Relaxed structures from a DFT study of an O vacancy near the interface of Al2O3 on Si(001)

They can include metastable forms and reference structures, such as a clean host or a free molecule. Learned potentials proposed many of the starting structures, and made any amorphous part.

A periodic cell (Al54H4O92Si104, charge +2), relaxed in r2SCAN:
254
Lattice="10.8885 0 0 0 10.8885 0 0.0498 0.3116 31.9149" pbc="T T T"
O 1.465 4.274 -0.002
O 4.045 7.112 0.102
Si 0.237 5.302 0.504
Si 5.112 5.94 0.531
Si 6.01 10.427 0.496
Si 8.367 2.577 0.557
Si 2.572 3.208 0.647
Si 7.747 8.768 0.616
Si 10.688 0.428 0.678
Si 3.044 8.271 0.694
Si 6.868 1.336 1.84
Si 1.387 6.971 1.776
Si 6.82 6.985 1.82
Si 1.446 1.56 1.911
Si 9.579 4.165 1.86
Si 9.492 9.692 1.875
Si 4.104 4.351 1.959
Si 4.317 9.681 1.991
Si 5.52 2.852 3.125
Si 8.221 5.599 3.136
Si 2.851 0.173 3.202
Si 0.046 8.32 3.151
Si 8.216 0.138 3.335
Si 0.029 2.857 3.294
Si 2.711 5.672 3.284
Si 5.558 8.273 3.355
Si 6.87 4.226 4.505
Si 9.574 6.963 4.528
Si 1.434 9.685 4.511
Si 4.169 1.55 4.562
Si 9.588 1.502 4.648
Si 1.398 4.253 4.607
Si 4.12 6.962 4.639
Si 6.898 9.645 4.68
Si 0.093 0.13 5.939
Si 2.791 2.887 5.938
Si 8.213 2.901 5.94
Si 0.039 5.622 5.941
Si 5.512 5.567 5.921
Si 2.768 8.353 5.947
Si 5.508 0.173 5.952
Si 8.268 8.29 5.989
Si 1.439 1.506 7.288
Si 6.873 1.528 7.302
Si 4.156 4.233 7.287
Si 9.581 4.25 7.29
Si 6.87 6.929 7.294
Si 1.423 6.974 7.29
Si 4.143 9.697 7.292
Si 9.634 9.67 7.305
Si 0.059 2.874 8.648
Si 2.801 5.604 8.648
Si 5.512 8.324 8.649
Si 2.794 0.155 8.672
Si 8.26 0.16 8.652
Si 5.508 2.89 8.668
Si 8.236 5.596 8.677
Si 0.088 8.327 8.683
Si 4.154 1.521 9.999
Si 9.602 1.517 10.03
Si 1.425 4.24 9.981
Si 6.887 4.23 10.016
Si 4.166 6.956 10.01
Si 9.603 6.971 10.006
Si 1.449 9.679 10.03
Si 6.899 9.682 9.988
Si 5.563 0.193 11.343
Si 0.087 0.15 11.402
Si 2.763 2.864 11.357
Si 8.221 2.874 11.411
Si 0.074 5.609 11.362
Si 5.565 5.623 11.387
Si 2.799 8.3 11.394
Si 8.252 8.328 11.389
Si 4.19 4.202 12.623
Si 4.217 9.698 12.626
Si 9.582 4.282 12.702
Si 9.611 9.679 12.745
Si 1.417 1.528 12.761
Si 6.877 1.513 12.793
Si 1.416 6.937 12.752
Si 6.944 6.961 12.779
Si 2.858 5.525 14
Si 5.582 8.425 14.049
Si 2.879 11.011 14.015
Si 5.457 2.912 14.118
Si 10.865 2.92 14.095
Si 8.286 0.152 14.154
Si 8.305 5.594 14.209
Si 0.021 8.279 14.151
Si 4.206 6.981 15.218
Si 1.468 9.692 15.321
Si 1.51 4.158 15.352
Si 4.159 1.465 15.472
Si 6.837 4.253 15.489
Si 6.925 9.705 15.52
Si 9.496 1.632 15.559
Si 9.633 6.938 15.67
Si 0.497 0.587 16.452
Si 2.229 2.251 16.598
Si 2.729 8.157 16.582
Si 6.011 0.654 16.721
Si 5.696 5.941 16.67
Si 0.591 5.793 16.759
Si 7.606 2.504 16.88
Si 7.984 8.135 17.015
O 1.621 7.033 17.084
O 6.814 6.997 17.287
H 4.934 5.376 17.802
O 3.629 8.748 17.752
H 0.273 0.231 17.888
O 0.548 5.032 18.201
O 5.863 0.42 18.32
O 2.251 2.344 18.254
O 8.502 8.78 18.377
O 7.529 2.729 18.528
Al 1.093 3.616 19.32
Al 1.737 0.856 19.383
Al 7.129 0.985 19.45
O 1.797 9.981 19.431
O 8.851 0.539 19.48
Al 3.464 8.725 19.479
O 0.393 2.011 19.723
O 2.513 4.662 19.741
O 7.851 5.535 19.821
Al 1.191 6.053 19.812
O 5.487 4.676 19.925
O 5.262 7.709 19.867
O 2.236 7.535 20.042
Al 8.648 9.593 19.956
Al 6.241 6.271 20.134
O 10.693 7.179 20.105
Al 7.224 3.748 20.199
Al 0.851 8.746 20.435
O 6.042 1.975 20.483
O 0.154 4.672 20.529
O 4.371 9.901 20.472
O 7.014 10.279 20.503
O 2.955 1.29 20.59
Al 9.807 1.547 20.585
Al 4.647 0.732 20.707
Al 3.944 4.455 20.719
Al 9.135 6.48 20.682
O 10.217 9.646 20.773
Al 5.864 9.006 20.939
O 8.733 2.9 20.972
O 8.162 8.031 21.051
O 4.118 3.118 21.882
O 6.213 6.478 21.899
O 10.528 0.911 22.06
O 6.841 3.962 22.094
O 3.482 5.599 22.064
Al 2.682 2.079 22.165
Al 10.65 4.473 22.239
O 9.115 5.548 22.219
O 1.369 9.235 22.171
O 1.508 3.39 22.309
O 5.073 0.751 22.416
Al 5.77 2.486 22.437
Al 10.596 10.021 22.537
O 6.136 9.149 22.736
Al 4.747 6.525 22.838
Al 8.202 8.374 22.841
Al 8.343 3.101 22.851
O 7.373 1.648 23.024
Al 2.271 4.782 23.066
Al 7.233 5.522 23.143
O 0.799 5.736 23.086
Al 6.677 10.912 23.052
O 10 8.3 23.18
O 10.076 3.135 23.328
O 3.972 7.99 23.299
O 8.323 10.136 23.29
O 2.006 1.035 23.376
Al 2.428 8.8 23.467
Al 0.256 1.687 23.641
Al 10.912 7.05 24.023
O 7.686 7.12 23.972
O 5.496 5.579 24.099
O 5.359 2.764 24.205
O 7.997 4.306 24.287
Al 4.969 9.213 24.326
O 10.659 10.832 24.281
O 3.002 4.119 24.494
O 3.232 9.895 24.643
O 1.461 7.909 24.655
O 5.849 10.778 24.711
Al 4.753 4.241 24.857
Al 9.062 10.43 24.892
Al 2.139 0.471 25.121
Al 5.07 1.369 25.21
O 0.961 2.054 25.395
O 10.25 6.145 25.377
Al 8.855 5.049 25.597
O 3.411 1.591 25.732
Al 7.37 7.646 25.652
O 5.674 8.239 25.659
O 8.543 8.992 25.765
Al 2.264 3.166 25.915
O 8.531 0.565 26.247
Al 1.942 8.411 26.313
O 1.421 10.206 26.44
O 7.693 6.069 26.455
O 4.459 4.348 26.607
O 1.823 4.925 26.576
O 5.821 1.967 26.697
O 9.848 4.216 26.828
O 3.425 7.439 26.818
Al 0.247 5.718 26.957
Al 7.329 1.332 27.24
Al 3.348 5.706 27.153
O 0.747 7.495 27.253
Al 5.171 8.095 27.445
Al 8.197 9.715 27.42
O 7.196 8.26 27.72
Al 0.367 10.853 27.739
Al 4.677 2.845 27.769
O 2.677 2.885 27.797
Al 9.645 2.968 28.009
O 9.916 9.7 28.012
O 7.938 2.633 28.205
Al 7.573 6.557 28.186
O 5.605 6.509 28.278
O 7.035 10.853 28.285
O 10.583 1.507 28.352
O 4.643 9.418 28.389
O 9.391 6.865 28.56
Al 10.596 8.109 28.557
O 0.481 5.196 28.721
O 4.366 1.329 28.845
O 3.271 5.267 28.933
O 1.745 10.902 28.936
Al 2.641 1.51 28.988
O 5.562 3.746 29.036
Al 1.868 4.172 28.975
Al 5.413 10.737 29.144
O 7.921 5.199 29.311
Al 4.976 5.38 29.456
Al 7.256 3.612 29.557
Al 9.765 5.385 29.637
O 9.865 3.493 29.707
O 1.599 2.65 29.962
O 0.536 8.523 29.964
Al 10.798 2.041 30.187
Al 1.367 9.91 30.383
O 5.686 10.909 30.859
O 0.347 0.391 31.033
O 5.549 5.564 31.053
H 8.22 8.706 31.148
O 7.513 3.152 31.186
O 10.249 6.008 31.181
H 3.462 2.921 31.49
O 2.62 9.642 31.496
O 9.773 1.974 31.901

A periodic cell (Al54H4O92Si104, charge +2), relaxed in r2SCAN:
254
Lattice="10.8885 0 0 0 10.8885 0 0.0498 0.3116 31.9149" pbc="T T T"
O 4.066 7.085 0.088
Si 0.257 5.293 0.492
Si 5.136 5.921 0.547
Si 6.032 10.417 0.501
Si 8.367 2.565 0.577
Si 2.583 3.199 0.626
Si 7.76 8.748 0.614
Si 10.688 0.402 0.69
Si 3.072 8.245 0.697
Si 1.41 6.945 1.776
Si 6.845 6.959 1.823
Si 6.882 1.31 1.856
Si 1.463 1.538 1.893
Si 9.608 4.142 1.855
Si 9.503 9.661 1.884
Si 4.119 4.321 1.954
Si 4.342 9.656 1.99
Si 5.529 2.82 3.128
Si 8.244 5.566 3.131
Si 0.062 8.285 3.147
Si 2.865 0.143 3.187
Si 8.23 0.105 3.344
Si 0.049 2.824 3.286
Si 2.728 5.636 3.281
Si 5.577 8.241 3.35
Si 6.892 4.188 4.503
Si 9.596 6.922 4.529
Si 1.453 9.649 4.505
Si 4.181 1.507 4.562
Si 9.61 1.466 4.649
Si 1.419 4.213 4.607
Si 4.143 6.923 4.636
Si 6.912 9.603 4.686
Si 0.114 0.088 5.926
Si 5.519 0.123 5.942
Si 2.807 2.841 5.926
Si 8.232 2.857 5.93
Si 5.532 5.526 5.908
Si 0.058 5.575 5.928
Si 2.786 8.308 5.929
Si 8.287 8.243 5.974
Si 1.46 1.458 7.286
Si 6.891 1.472 7.29
Si 4.18 4.181 7.275
Si 9.604 4.203 7.288
Si 1.446 6.924 7.28
Si 6.895 6.879 7.289
Si 4.154 9.642 7.293
Si 9.656 9.618 7.292
Si 8.277 0.096 8.619
Si 0.081 2.82 8.627
Si 5.526 2.826 8.634
Si 2.822 5.545 8.616
Si 5.53 8.263 8.624
Si 2.808 0.099 8.657
Si 8.262 5.545 8.658
Si 0.108 8.271 8.653
Si 9.621 1.447 10.003
Si 4.173 1.464 9.987
Si 1.454 4.185 9.97
Si 6.913 4.157 9.982
Si 4.192 6.881 9.99
Si 9.637 6.919 9.999
Si 1.459 9.613 10.022
Si 6.917 9.618 9.971
Si 5.581 0.128 11.305
Si 2.787 2.801 11.327
Si 5.594 5.525 11.332
Si 0.11 5.551 11.335
Si 2.819 8.221 11.345
Si 8.252 2.804 11.358
Si 8.265 8.261 11.352
Si 0.089 10.977 11.374
Si 4.21 4.136 12.617
Si 4.236 9.619 12.583
Si 1.426 1.466 12.73
Si 9.619 4.194 12.665
Si 6.981 6.841 12.72
Si 1.464 6.868 12.737
Si 9.611 9.608 12.738
Si 6.902 1.455 12.756
Si 5.592 8.272 13.922
Si 2.852 10.911 13.933
Si 2.91 5.46 13.984
Si 8.3 0.15 14.141
Si 5.512 2.832 14.085
Si 0.023 2.87 14.063
Si 8.34 5.478 14.149
Si 0.046 8.205 14.087
Si 4.253 6.92 15.229
Si 1.463 9.618 15.291
Si 4.104 1.387 15.391
Si 1.569 4.089 15.351
Si 7.053 9.404 15.378
Si 6.841 4.196 15.501
Si 9.562 1.595 15.573
Si 9.732 6.784 15.582
Si 5.864 0.198 16.291
Si 0.542 0.519 16.455
Si 2.755 8.119 16.514
Si 2.246 2.194 16.615
Si 0.672 5.731 16.726
Si 5.789 5.936 16.678
Si 8.215 7.977 16.924
Si 7.819 2.635 16.981
O 1.686 6.982 17.093
O 6.854 1.153 17.262
O 6.958 6.954 17.303
O 3.624 8.81 17.669
H 5.042 5.397 17.83
H 0.311 0.191 17.901
O 0.579 5.024 18.205
O 8.933 8.69 18.164
O 2.278 2.319 18.276
O 7.775 2.95 18.585
Al 7.2 0.956 19.142
Al 1.115 3.637 19.331
Al 1.71 0.872 19.392
Al 3.401 8.795 19.384
O 1.823 9.991 19.424
O 6.988 10.063 19.428
O 8.878 0.599 19.557
O 0.385 2.046 19.73
O 5.236 7.685 19.75
Al 8.774 9.579 19.701
O 2.536 4.687 19.768
O 7.891 5.61 19.819
Al 1.215 6.075 19.782
O 5.538 4.684 19.932
O 5.916 1.705 20.045
O 2.262 7.565 20.022
Al 6.248 6.306 20.09
O 10.742 7.207 20.121
Al 7.366 3.871 20.187
O 4.422 10 20.229
Al 0.874 8.761 20.429
O 0.163 4.701 20.531
Al 5.961 9.117 20.473
Al 9.819 1.615 20.63
Al 4.566 0.783 20.697
O 2.865 1.29 20.664
Al 3.982 4.527 20.728
Al 9.168 6.564 20.663
O 10.263 9.707 20.722
O 8.218 8.123 20.871
O 8.775 2.983 21.039
O 4.126 3.157 21.853
O 6.227 6.533 21.858
O 10.509 0.949 22.099
O 6.821 3.976 22.069
O 3.503 5.694 22.092
Al 2.667 2.119 22.215
Al 10.626 4.511 22.232
O 9.094 5.638 22.216
O 1.397 9.265 22.172
O 6.406 9.383 22.166
O 1.501 3.434 22.341
O 5.043 0.862 22.382
Al 5.719 2.576 22.542
Al 10.62 10.052 22.529
Al 8.086 8.552 22.677
Al 4.782 6.663 22.826
Al 8.316 3.133 22.884
O 7.301 1.693 23.011
Al 2.256 4.855 23.065
Al 7.252 5.617 23.099
O 0.769 5.788 23.059
O 9.934 8.375 23.111
Al 6.598 10.944 23.061
O 1.997 1.058 23.43
O 10.05 3.19 23.356
O 4.097 8.191 23.371
Al 2.418 8.829 23.492
O 8.221 10.199 23.464
Al 0.225 1.737 23.672
O 7.596 7.302 23.88
Al 10.841 7.1 23.971
O 5.483 5.668 24.091
O 5.315 2.832 24.268
O 7.96 4.398 24.27
O 10.665 10.845 24.299
O 2.988 4.167 24.482
O 1.422 7.91 24.622
Al 4.747 9.257 24.72
O 5.662 10.776 24.662
Al 4.721 4.346 24.881
O 3.056 9.846 24.87
Al 9.051 10.51 24.987
Al 1.983 0.532 25.207
Al 4.985 1.421 25.246
O 10.198 6.198 25.348
O 0.912 2.136 25.408
Al 8.826 5.095 25.609
Al 7.368 7.719 25.576
O 3.334 1.608 25.768
O 5.69 8.289 25.823
Al 2.23 3.246 25.941
O 8.433 9.111 25.937
O 8.567 0.854 26.127
Al 1.894 8.476 26.293
O 7.673 6.181 26.432
O 1.801 4.999 26.537
O 1.267 10.249 26.495
O 4.409 4.379 26.623
O 5.774 1.969 26.713
O 9.804 4.258 26.835
O 3.388 7.495 26.83
Al 0.22 5.758 26.956
Al 7.333 1.381 27.203
Al 3.31 5.757 27.205
O 0.707 7.538 27.227
Al 5.168 8.094 27.6
Al 8.127 9.622 27.654
O 2.629 2.935 27.829
Al 4.633 2.867 27.793
Al 0.293 10.847 27.85
Al 9.61 2.979 28.006
O 7.121 8.254 28.034
O 9.85 9.696 28.143
O 7.899 2.667 28.216
Al 7.557 6.547 28.209
O 7.013 10.896 28.244
O 5.522 6.455 28.264
O 10.524 1.508 28.392
O 4.598 9.475 28.416
O 9.397 6.842 28.528
Al 10.6 8.089 28.589
O 0.474 5.211 28.712
O 4.321 1.357 28.855
Al 2.595 1.53 29.002
O 3.226 5.287 28.98
O 1.728 10.909 28.961
O 5.529 3.748 29.053
Al 1.83 4.191 29.092
Al 5.388 10.79 29.165
O 7.902 5.202 29.315
Al 4.933 5.367 29.498
Al 7.223 3.621 29.588
Al 9.757 5.379 29.643
O 9.855 3.509 29.703
O 1.553 2.635 29.993
O 0.593 8.498 29.956
Al 10.748 2.037 30.222
Al 1.386 9.9 30.413
O 5.723 10.943 30.857
O 0.329 0.358 31.037
O 5.578 5.549 31.061
H 8.233 8.693 31.142
O 7.516 3.15 31.199
O 10.263 6.014 31.17
H 3.471 2.925 31.456
O 2.655 9.625 31.497
O 9.766 1.95 31.894
O 1.538 4.585 31.851

A periodic cell (Al54H4O92Si104, charge +1, net moment 1 μB), relaxed in r2SCAN:
254
Lattice="10.8885 0 0 0 10.8885 0 0.0498 0.3116 31.9149" pbc="T T T"
O 1.451 4.236 0.01
O 4.036 7.075 0.1
Si 0.234 5.28 0.514
Si 5.108 5.908 0.543
Si 6.015 10.418 0.496
Si 8.356 2.567 0.556
Si 7.736 8.742 0.625
Si 10.678 0.419 0.687
Si 2.56 3.175 0.669
Si 3.055 8.234 0.732
Si 6.867 1.315 1.846
Si 1.383 6.939 1.796
Si 6.813 6.953 1.831
Si 1.435 1.527 1.931
Si 9.568 4.146 1.865
Si 9.487 9.67 1.878
Si 4.1 4.316 1.969
Si 4.329 9.657 2.003
Si 5.509 2.815 3.138
Si 8.207 5.565 3.149
Si 2.841 0.131 3.212
Si 0.034 8.288 3.158
Si 8.207 0.107 3.342
Si 0.011 2.826 3.302
Si 2.704 5.631 3.295
Si 5.554 8.241 3.366
Si 6.858 4.187 4.524
Si 9.562 6.928 4.542
Si 1.421 9.645 4.528
Si 4.154 1.509 4.577
Si 1.385 4.215 4.621
Si 9.573 1.469 4.664
Si 4.11 6.926 4.651
Si 6.889 9.61 4.694
Si 0.075 0.09 5.942
Si 2.771 2.842 5.942
Si 5.493 5.527 5.926
Si 0.023 5.578 5.944
Si 5.49 0.124 5.956
Si 8.194 2.855 5.953
Si 8.252 8.248 5.992
Si 2.751 8.303 5.952
Si 1.419 1.461 7.304
Si 6.849 1.477 7.318
Si 4.136 4.187 7.296
Si 9.566 4.207 7.306
Si 1.403 6.925 7.306
Si 6.853 6.885 7.307
Si 4.122 9.648 7.305
Si 9.614 9.627 7.316
Si 2.777 5.547 8.646
Si 5.488 8.268 8.647
Si 2.769 0.099 8.668
Si 8.233 0.102 8.651
Si 0.037 2.822 8.651
Si 5.478 2.834 8.66
Si 8.216 5.546 8.675
Si 0.061 8.276 8.676
Si 4.12 1.467 10.005
Si 9.571 1.46 10.037
Si 1.406 4.184 10.001
Si 6.859 4.173 10.011
Si 4.143 6.895 10.017
Si 9.581 6.924 10.017
Si 1.416 9.623 10.034
Si 6.87 9.622 10.003
Si 5.524 0.135 11.328
Si 2.739 2.798 11.359
Si 8.185 2.814 11.392
Si 5.54 5.546 11.367
Si 0.049 5.555 11.352
Si 2.763 8.235 11.37
Si 8.219 8.261 11.386
Si 0.048 10.977 11.39
Si 4.17 4.135 12.641
Si 4.167 9.639 12.613
Si 9.544 4.223 12.694
Si 1.371 1.463 12.765
Si 6.837 1.454 12.786
Si 1.401 6.872 12.752
Si 6.912 6.872 12.775
Si 9.573 9.617 12.756
Si 2.837 5.451 13.983
Si 5.52 8.319 13.974
Si 2.81 10.929 13.994
Si 5.438 2.825 14.126
Si 10.826 2.869 14.066
Si 10.889 8.215 14.118
Si 8.226 10.995 14.134
Si 8.271 5.505 14.203
Si 4.164 6.921 15.22
Si 1.47 4.099 15.347
Si 1.422 9.612 15.343
Si 6.883 9.567 15.438
Si 4.074 1.398 15.454
Si 9.47 1.563 15.54
Si 6.792 4.171 15.538
Si 9.634 6.862 15.64
Si 0.454 0.523 16.447
Si 2.164 2.199 16.589
Si 2.673 8.069 16.569
Si 0.549 5.718 16.729
Si 5.713 5.931 16.65
Si 5.599 11.036 16.694
Si 8.029 8.099 16.903
Si 7.794 2.583 17.003
O 1.593 6.936 17.153
O 6.877 6.957 17.274
O 6.743 1.232 17.463
O 3.589 8.656 17.744
H 4.939 5.424 17.799
H 0.185 0.217 17.892
O 0.45 4.968 18.195
O 8.582 8.884 18.224
O 2.156 2.316 18.266
O 7.981 2.954 18.589
Al 7.069 1.184 19.327
Al 1.053 3.572 19.308
Al 1.706 0.83 19.367
Al 3.602 8.416 19.444
O 1.762 9.981 19.353
O 5.392 7.733 19.568
O 2.478 4.644 19.688
Al 1.136 6.034 19.698
O 0.347 1.958 19.801
O 7.886 5.636 19.801
Al 8.976 9.582 19.773
O 6.036 10.654 19.795
O 8.625 0.473 19.85
O 5.453 4.772 19.879
Al 6.245 6.286 20.026
O 10.68 7.251 20.023
O 2.24 7.439 20.009
Al 7.411 3.825 20.232
O 6.355 2.322 20.428
Al 0.98 8.766 20.41
O 3.018 1.148 20.542
O 0.195 4.688 20.546
Al 3.923 4.529 20.643
Al 9.098 6.68 20.599
Al 4.522 0.238 20.714
Al 9.782 1.574 20.745
Al 5.954 9.013 20.679
O 8.162 8.302 20.835
O 4.145 9.425 20.805
O 10.393 9.758 20.764
O 8.921 3.087 21.119
O 4.138 3.196 21.766
O 6.182 6.664 21.79
O 3.45 5.677 22.04
Al 2.92 1.954 22.15
O 6.901 4.112 22.101
Al 10.416 4.63 22.145
O 10.5 0.965 22.238
Al 5.801 2.57 22.229
O 9.04 5.817 22.17
O 1.456 9.188 22.165
O 5.054 0.846 22.264
O 6.481 9.397 22.308
O 1.592 3.189 22.374
Al 10.751 10.05 22.607
Al 4.737 6.625 22.785
Al 8.154 8.615 22.757
O 7.338 1.726 22.975
Al 8.32 3.177 22.961
Al 2.218 4.75 22.973
O 0.739 5.714 22.999
Al 7.229 5.674 23.089
O 9.971 8.349 23.072
Al 6.672 10.991 23.107
O 2.105 0.933 23.324
O 10.079 3.341 23.348
Al 0.493 2.061 23.425
O 4.136 8.139 23.412
Al 2.469 8.769 23.487
O 8.333 10.263 23.513
Al 10.888 7.067 23.937
O 7.607 7.334 23.891
O 5.502 5.656 24.021
O 5.292 2.791 24.086
O 7.977 4.458 24.288
O 2.99 4.198 24.434
O 10.901 10.595 24.385
O 1.471 7.831 24.602
O 5.65 10.788 24.62
Al 4.775 9.243 24.717
Al 4.745 4.296 24.759
O 3.056 9.766 24.902
Al 9.227 10.498 25.018
Al 1.857 0.456 25.096
Al 4.949 1.441 25.142
O 0.935 2.176 25.228
O 10.24 6.202 25.334
Al 8.861 5.121 25.619
Al 7.412 7.747 25.594
O 3.296 1.571 25.67
O 5.741 8.322 25.841
Al 2.276 3.203 25.857
O 8.499 9.119 25.949
O 8.666 0.864 26.113
Al 1.952 8.485 26.26
O 7.719 6.21 26.442
O 4.466 4.358 26.527
O 1.839 4.956 26.544
O 5.798 1.97 26.603
O 1.328 10.246 26.555
O 9.842 4.259 26.822
O 3.442 7.479 26.805
Al 0.271 5.764 26.929
Al 7.359 1.378 27.117
Al 3.378 5.735 27.126
O 0.757 7.539 27.209
Al 5.199 8.096 27.601
Al 4.691 2.867 27.72
Al 8.172 9.632 27.659
O 2.681 2.9 27.75
Al 0.353 10.832 27.891
Al 9.636 2.959 27.969
O 7.161 8.273 28.052
O 7.919 2.659 28.156
Al 7.593 6.565 28.218
O 9.888 9.702 28.163
O 7.036 10.914 28.192
O 5.577 6.457 28.256
O 10.583 1.514 28.372
O 4.627 9.464 28.434
O 9.43 6.857 28.539
Al 10.651 8.088 28.576
O 0.501 5.222 28.689
O 4.383 1.366 28.805
Al 1.872 4.184 28.934
O 3.278 5.264 28.899
Al 2.656 1.541 28.972
O 5.574 3.749 28.995
O 1.784 10.928 29.002
Al 5.427 10.794 29.141
O 7.933 5.201 29.302
Al 7.265 3.609 29.542
Al 4.965 5.355 29.465
Al 9.791 5.376 29.625
O 9.868 3.504 29.668
O 1.601 2.678 29.925
O 0.639 8.519 29.941
Al 10.802 2.067 30.204
Al 1.414 9.919 30.435
O 5.733 10.945 30.843
O 0.352 0.39 31.038
O 5.545 5.538 31.053
O 7.522 3.135 31.162
O 10.276 5.997 31.165
H 8.207 8.681 31.154
H 3.433 2.877 31.5
O 2.647 9.636 31.549
O 9.776 1.975 31.884
